Relaxed point defects in LaBaCu4 (P6/mmm)

Each is one defect in a periodic cell, named by the atoms that it adds and removes. Nearby atoms may have rearranged, and its site needn't be the most stable one. Unless it was free, the lattice is the bulk crystal's, which may come from another functional.

One interstitial H atom (Ba3Cu12HLa3), relaxed in r2SCAN with the lattice free:
19
Lattice="-6.5175 -3.7629 0 6.5175 -3.7629 0 0 0 8.3463" pbc="T T T"
Cu -0.001 -5.019 1.793
Cu -4.314 -2.529 1.843
Cu -0.001 -2.473 1.843
Cu 4.312 -2.529 1.843
Cu -2.173 -1.256 1.835
Cu 2.172 -1.256 1.835
Ba -0.001 -7.496 4.163
Ba -2.146 -3.78 4.163
Ba 2.145 -3.78 4.163
Cu -0.001 -5.019 6.533
Cu -4.314 -2.529 6.482
Cu -0.001 -2.473 6.482
Cu 4.312 -2.529 6.482
Cu -2.173 -1.256 6.491
Cu 2.172 -1.256 6.491
La -0.001 -7.498 8.336
H -0.001 -5.019 8.336
La -2.148 -3.779 8.336
La 2.147 -3.779 8.336
